Relaxed structures: P-3m1 Ba3MgNb2O9(10-12) on I-42d CuInS2(101)

1 cell of Ba3MgNb2O9(10-12) on 2 of CuInS2(101), with [1-210] along [010]; the film is strained by +1.3% and −4.6% in the plane and +1.0% along its normal. The learned potential PET-MAD placed the film on the substrate, for up to three pairs of terminations. DFT then relaxed up to 6 Å on each side of the interface, with the rest of the substrate held and the rest of the film rigid, and the same atoms of each slab alone.

The interface (21 Ba, 20 Cu, 20 In, 7 Mg, 14 Nb, 63 O and 40 S atoms), relaxed in r2SCAN+rVV10:
185
Lattice="5.4971 0 0 0 12.3887 0 0 0 60.48" pbc="T T F"
S 1.465 2.058 7.765
S 4.213 8.253 7.765
Cu 5.491 0.662 8.402
Cu 2.743 6.857 8.402
Cu 0.31 3.42 9.053
Cu 3.058 9.614 9.053
S 1.242 5.568 9.232
S 3.99 11.762 9.232
In 2.645 1.441 9.813
In 5.393 7.635 9.813
S 4.224 3.237 10.597
S 1.476 9.432 10.597
In 2.75 5.154 11.181
In 0.001 11.348 11.181
S 1.394 0.859 11.92
S 4.143 7.053 11.92
Cu 0.013 2.629 12.403
Cu 2.761 8.823 12.403
S 1.215 4.486 13.015
S 3.963 10.68 13.015
Cu 2.748 0.145 13.631
Cu 0 6.339 13.631
S 4.123 1.927 14.103
S 1.374 8.122 14.103
In 2.748 3.852 14.862
In 0 10.046 14.862
S 4.282 5.705 15.478
S 1.534 11.899 15.478
In 0 1.364 16.094
In 2.748 7.559 16.094
S 1.374 3.289 16.853
S 4.123 9.483 16.853
Cu 0 5.071 17.325
Cu 2.748 11.266 17.325
S 3.963 0.73 17.941
S 1.215 6.925 17.941
Cu 2.748 2.584 18.557
Cu 0 8.778 18.557
S 4.123 4.367 19.03
S 1.374 10.561 19.03
In 0 0.097 19.788
In 2.748 6.291 19.788
S 1.534 1.95 20.404
S 4.282 8.144 20.404
In 0 3.803 21.02
In 2.748 9.998 21.02
S 1.374 5.728 21.779
S 4.123 11.922 21.779
Cu 2.748 1.316 22.252
Cu 0 7.51 22.252
S 3.963 3.17 22.867
S 1.215 9.364 22.867
Cu 2.748 5.023 23.483
Cu 0 11.217 23.483
S 1.374 0.611 23.956
S 4.123 6.806 23.956
In 0 2.536 24.715
In 2.748 8.73 24.715
S 1.534 4.389 25.331
S 4.282 10.584 25.331
In 2.748 0.048 25.946
In 0 6.243 25.946
S 4.101 2.003 26.684
S 1.424 8.11 26.736
Cu 0.051 9.894 27.105
Cu 2.703 3.764 27.227
S 3.953 5.609 27.821
S 1.205 11.776 27.753
Cu 0.074 1.328 28.288
Cu 2.636 7.359 28.605
S 4.1 9.179 28.741
S 1.394 3.067 28.996
In 2.871 11.214 29.485
In 5.482 5.029 29.681
S 4.442 0.556 30.101
S 1.389 6.861 30.511
In 5.483 8.927 30.706
In 2.953 2.346 30.852
S 1.908 10.21 31.505
S 3.984 4.533 31.618
O 1.926 1.462 32.466
O 4.686 9.327 32.614
O 4.679 1.358 32.869
Ba 0.429 11.658 33.712
Nb 3.193 1.312 33.9
Ba 0.434 3.271 33.936
O 3.108 7.48 33.872
Ba 0.452 7.389 33.956
Nb 3.277 9.457 33.961
O 3.209 11.539 34.017
Mg 3.206 5.327 34.074
O 3.135 3.244 34.193
O 1.678 9.459 35.076
O 1.706 1.192 35.38
O 1.774 5.386 35.407
O 4.611 5.41 35.392
O 4.441 9.434 35.399
O 4.467 1.234 35.543
O 0.426 3.337 36.842
Nb 0.436 5.379 36.795
Mg 0.43 9.475 36.823
Ba 3.162 11.524 36.833
Nb 0.412 1.115 36.906
Ba 3.171 3.243 36.893
O 0.436 7.337 36.858
Ba 3.172 7.449 36.853
O 0.417 11.587 36.855
O 1.786 1.238 38.256
O 4.555 1.238 38.255
O 1.796 5.353 38.305
O 4.545 5.354 38.305
O 1.808 9.465 38.354
O 4.535 9.463 38.354
Nb 3.172 9.529 39.691
Mg 3.172 1.22 39.763
Ba 0.422 3.26 39.763
O 3.169 3.373 39.757
Nb 3.172 5.299 39.834
Ba 0.423 7.413 39.761
O 3.171 7.415 39.765
O 3.173 11.454 39.767
Ba 0.423 11.57 39.764
O 1.807 5.362 41.17
O 4.535 5.361 41.171
O 1.796 9.478 41.22
O 4.545 9.476 41.22
O 1.787 1.198 41.269
O 4.556 1.2 41.269
Nb 0.424 1.264 42.606
O 0.424 3.19 42.682
Ba 3.172 3.305 42.679
Mg 0.423 5.344 42.678
Ba 3.171 7.383 42.678
O 0.421 7.496 42.672
Nb 0.423 9.423 42.749
O 0.423 11.539 42.68
Ba 3.171 11.537 42.676
O 1.796 1.211 44.135
O 4.545 1.213 44.135
O 1.786 9.485 44.086
O 4.555 9.486 44.085
O 1.808 5.324 44.184
O 4.535 5.322 44.184
Nb 3.172 5.388 45.521
Ba 0.423 3.272 45.591
O 3.171 3.274 45.595
O 3.173 7.313 45.597
Ba 0.423 7.429 45.594
Mg 3.172 9.467 45.593
Ba 0.422 11.507 45.593
O 3.169 11.62 45.587
Nb 3.172 1.158 45.664
O 1.807 1.221 47
O 4.535 1.22 47.001
O 1.796 5.336 47.05
O 4.545 5.335 47.05
O 1.787 9.445 47.099
O 4.556 9.448 47.1
Mg 0.447 1.209 48.525
Ba 3.157 3.244 48.454
O 0.433 3.371 48.479
Nb 0.421 5.326 48.539
O 0.408 7.354 48.481
Ba 3.168 7.465 48.483
Nb 0.424 9.555 48.487
O 0.428 11.467 48.548
Ba 3.168 11.501 48.538
O 4.418 1.312 49.836
O 1.745 5.354 49.928
O 1.802 9.366 49.929
O 4.538 9.392 49.933
O 4.612 5.3 49.956
O 1.652 1.29 50.249
Mg 3.166 5.293 51.175
Nb 3.352 1.208 51.321
Ba 0.444 3.236 51.341
Ba 0.428 7.518 51.435
O 3.157 11.645 51.388
O 3.173 7.283 51.526
O 3.089 3.297 51.575
Nb 3.178 9.286 51.646
Ba 0.442 11.442 51.756
O 4.705 1.273 52.593
O 1.754 9.444 52.722
O 4.605 9.434 52.717

The strained slab of P-3m1 Ba3MgNb2O9(10-12) alone (21 Ba, 7 Mg, 14 Nb and 63 O atoms), relaxed in r2SCAN+rVV10:
105
Lattice="5.4971 0 0 0 12.3887 0 0 0 33.6" pbc="T T F"
O 1.766 1.221 6.751
O 4.611 1.238 6.763
O 4.714 9.405 6.898
Nb 3.184 1.388 7.834
Ba 0.444 11.632 7.784
O 3.089 7.391 7.915
Ba 0.433 3.165 8.037
O 3.183 3.385 7.967
Ba 0.45 7.44 8.14
O 3.164 11.431 8.105
Nb 3.36 9.465 8.163
Mg 3.172 5.383 8.312
O 1.657 9.393 9.228
O 4.544 1.276 9.549
O 4.619 5.38 9.524
O 1.805 1.306 9.551
O 1.759 5.319 9.561
O 4.419 9.366 9.652
Nb 0.427 5.356 10.943
O 0.432 11.601 10.923
Ba 3.172 11.562 10.942
Nb 0.428 1.126 10.996
Ba 3.173 3.209 10.996
O 0.412 3.321 10.996
O 0.44 7.308 10.997
Ba 3.161 7.437 11.026
Mg 0.455 9.47 10.959
O 1.793 1.228 12.379
O 4.562 1.228 12.378
O 1.802 5.342 12.429
O 4.551 5.344 12.428
O 1.814 9.455 12.478
O 4.542 9.453 12.478
Nb 3.179 9.519 13.814
Mg 3.178 1.21 13.886
Ba 0.429 3.249 13.886
O 3.176 3.362 13.88
Ba 0.429 7.403 13.884
O 3.178 7.405 13.888
O 3.179 11.444 13.89
Ba 0.43 11.56 13.887
Nb 3.178 5.289 13.958
O 1.813 5.352 15.293
O 4.541 5.351 15.294
O 1.803 9.468 15.344
O 4.551 9.466 15.344
O 1.793 1.188 15.393
O 4.563 1.19 15.393
Nb 0.43 1.254 16.73
O 0.431 3.179 16.805
Ba 3.178 3.295 16.802
Mg 0.43 5.333 16.801
Ba 3.177 7.373 16.801
O 0.427 7.486 16.796
O 0.429 11.528 16.803
Ba 3.178 11.526 16.799
Nb 0.429 9.412 16.873
O 1.793 9.475 18.209
O 4.562 9.476 18.209
O 1.802 1.201 18.259
O 4.551 1.203 18.259
O 1.814 5.314 18.308
O 4.542 5.312 18.308
Nb 3.179 5.377 19.645
Ba 0.429 3.261 19.714
O 3.178 3.263 19.718
O 3.179 7.303 19.72
Ba 0.43 7.418 19.717
Mg 3.178 9.457 19.716
Ba 0.429 11.497 19.716
O 3.176 11.61 19.71
Nb 3.178 1.147 19.788
O 1.813 1.211 21.124
O 4.541 1.21 21.124
O 1.803 5.326 21.174
O 4.551 5.325 21.174
O 1.793 9.435 21.223
O 4.563 9.438 21.223
Mg 0.454 1.199 22.649
Ba 3.164 3.234 22.577
O 0.44 3.361 22.602
O 0.415 7.344 22.605
Ba 3.175 7.455 22.607
Nb 0.43 9.545 22.61
Nb 0.428 5.315 22.663
O 0.434 11.457 22.671
Ba 3.175 11.491 22.661
O 4.424 1.302 23.959
O 1.751 5.343 24.051
O 4.618 5.29 24.079
O 1.808 9.356 24.052
O 4.544 9.382 24.057
O 1.658 1.28 24.372
Mg 3.172 5.282 25.299
Nb 3.358 1.198 25.444
Ba 0.45 3.225 25.464
O 3.163 11.635 25.512
O 3.179 7.273 25.65
Ba 0.435 7.508 25.558
O 3.095 3.287 25.698
Nb 3.185 9.275 25.769
Ba 0.448 11.431 25.88
O 4.711 1.263 26.716
O 1.761 9.434 26.845
O 4.611 9.424 26.841

The interface (21 Ba, 20 Cu, 20 In, 7 Mg, 14 Nb, 63 O and 40 S atoms), relaxed in r2SCAN+rVV10:
185
Lattice="5.4971 0 0 0 12.3887 0 0 0 60.48" pbc="T T F"
S 1.353 5.666 7.811
S 4.101 11.86 7.811
S 4.359 3.288 9.011
S 1.611 9.483 9.011
In 3.139 1.217 9.095
In 0.39 7.411 9.095
In 2.766 5.019 9.676
In 0.017 11.214 9.676
S 1.266 0.827 10.593
S 4.014 7.021 10.593
Cu 5.394 2.672 10.951
Cu 2.646 8.867 10.951
S 1.237 4.461 11.595
S 3.985 10.655 11.595
Cu 2.767 0.115 12.197
Cu 0.018 6.309 12.197
S 4.109 1.922 12.707
S 1.361 8.117 12.707
In 2.748 3.852 13.455
In 0 10.046 13.455
S 4.282 5.705 14.071
S 1.534 11.899 14.071
In 0 1.364 14.686
In 2.748 7.559 14.686
S 1.374 3.289 15.445
S 4.123 9.483 15.445
Cu 0 5.071 15.918
Cu 2.748 11.266 15.918
S 3.963 0.73 16.534
S 1.215 6.925 16.534
Cu 2.748 2.584 17.15
Cu 0 8.778 17.15
S 4.123 4.367 17.622
S 1.374 10.561 17.622
In 0 0.097 18.381
In 2.748 6.291 18.381
S 1.534 1.95 18.997
S 4.282 8.144 18.997
In 0 3.803 19.613
In 2.748 9.998 19.613
S 1.374 5.728 20.372
S 4.123 11.922 20.372
Cu 2.748 1.316 20.844
Cu 0 7.51 20.844
S 3.963 3.17 21.46
S 1.215 9.364 21.46
Cu 2.748 5.023 22.076
Cu 0 11.217 22.076
S 1.374 0.611 22.549
S 4.123 6.806 22.549
In 0 2.536 23.307
In 2.748 8.73 23.307
S 1.534 4.389 23.923
S 4.282 10.584 23.923
In 2.748 0.048 24.539
In 0 6.243 24.539
S 4.123 1.972 25.298
S 1.374 8.167 25.298
Cu 2.748 3.755 25.771
Cu 0 9.95 25.771
S 3.963 5.609 26.386
S 1.215 11.803 26.386
Cu 5.477 1.248 27.01
Cu 2.755 7.472 27.018
S 1.416 2.985 27.44
S 4.102 9.275 27.517
In 0.129 4.957 28.102
In 2.689 11.196 28.293
S 4.257 0.623 28.845
S 1.55 6.859 28.905
In 2.721 2.474 29.528
In 5.442 8.66 29.514
S 4.155 4.479 29.994
S 1.216 10.661 30.288
Cu 3.185 6.468 30.408
Cu 5.229 0.039 30.812
Cu 0.303 3.632 31.192
S 1.35 1.57 31.29
S 4.09 8.166 31.578
Cu 2.763 9.998 31.698
O 1.599 4.447 32.494
O 4.305 0.097 32.558
O 4.448 4.207 32.827
O 2.789 10.507 33.651
Nb 2.904 4.433 33.775
Ba 0.169 6.324 33.807
Ba 0.129 10.5 33.824
Nb 3.019 0.256 33.922
Ba 0.164 2.284 34.017
O 2.932 6.367 33.998
O 2.902 2.196 34.071
Mg 2.933 8.415 34.058
O 1.414 0.057 35.054
O 4.174 0.077 35.359
O 1.515 4.329 35.366
O 1.49 8.452 35.353
O 4.322 8.513 35.376
O 4.247 4.356 35.48
Mg 0.173 0.15 36.799
O 0.168 2.308 36.798
Ba 2.91 6.342 36.829
O 0.165 6.421 36.812
Nb 0.168 8.484 36.753
O 0.173 10.421 36.841
Ba 2.895 10.546 36.809
Ba 2.909 2.271 36.854
Nb 0.152 4.262 36.86
O 1.53 4.331 38.218
O 4.299 4.332 38.218
O 1.552 0.17 38.317
O 4.279 0.168 38.317
O 1.54 8.446 38.268
O 4.289 8.447 38.268
Nb 2.916 0.234 39.654
O 2.917 2.159 39.729
Ba 0.167 2.275 39.726
Mg 2.916 4.314 39.725
Ba 0.166 6.353 39.725
O 2.913 6.466 39.72
Ba 0.167 10.506 39.724
O 2.915 10.508 39.727
Nb 2.915 8.392 39.797
O 1.551 8.456 41.133
O 4.279 8.455 41.133
O 1.54 0.182 41.183
O 4.288 0.181 41.183
O 1.531 4.292 41.232
O 4.3 4.294 41.232
O 0.167 2.243 42.642
Ba 2.915 2.241 42.639
Nb 0.168 4.357 42.569
O 0.168 6.283 42.644
Ba 2.916 6.398 42.641
Mg 0.167 8.437 42.64
Ba 2.915 10.477 42.641
O 0.165 10.59 42.635
Nb 0.167 0.127 42.712
O 1.53 0.19 44.048
O 4.299 0.191 44.048
O 1.54 4.305 44.098
O 4.289 4.306 44.098
O 1.552 8.418 44.147
O 4.279 8.415 44.147
O 2.913 2.325 45.55
Nb 2.916 8.481 45.484
Mg 2.916 0.172 45.555
Ba 0.166 2.212 45.556
Nb 2.915 4.251 45.627
Ba 0.167 6.365 45.553
O 2.915 6.367 45.557
O 2.917 10.407 45.559
Ba 0.167 10.522 45.556
O 1.551 4.314 46.963
O 4.279 4.314 46.963
O 1.54 8.43 47.013
O 4.288 8.428 47.013
O 1.531 0.15 47.062
O 4.3 0.153 47.062
Nb 0.167 0.26 48.449
Ba 2.901 6.337 48.416
O 0.177 6.465 48.441
O 0.152 10.448 48.444
Ba 2.912 10.559 48.446
O 0.172 2.172 48.51
Ba 2.912 2.206 48.501
Mg 0.191 4.303 48.488
Nb 0.165 8.419 48.502
O 4.162 4.406 49.799
O 1.546 0.071 49.892
O 4.282 0.097 49.896
O 1.489 8.447 49.89
O 4.356 8.394 49.919
O 1.395 4.383 50.211
Mg 2.91 8.386 51.138
Nb 3.096 4.301 51.283
Ba 0.187 6.329 51.303
O 2.901 2.35 51.351
Ba 0.172 10.612 51.397
O 2.833 6.391 51.537
O 2.917 10.377 51.489
Nb 2.922 12.379 51.608
Ba 0.186 2.146 51.719
O 4.449 4.366 52.555
O 1.498 0.149 52.685
O 4.348 0.139 52.68
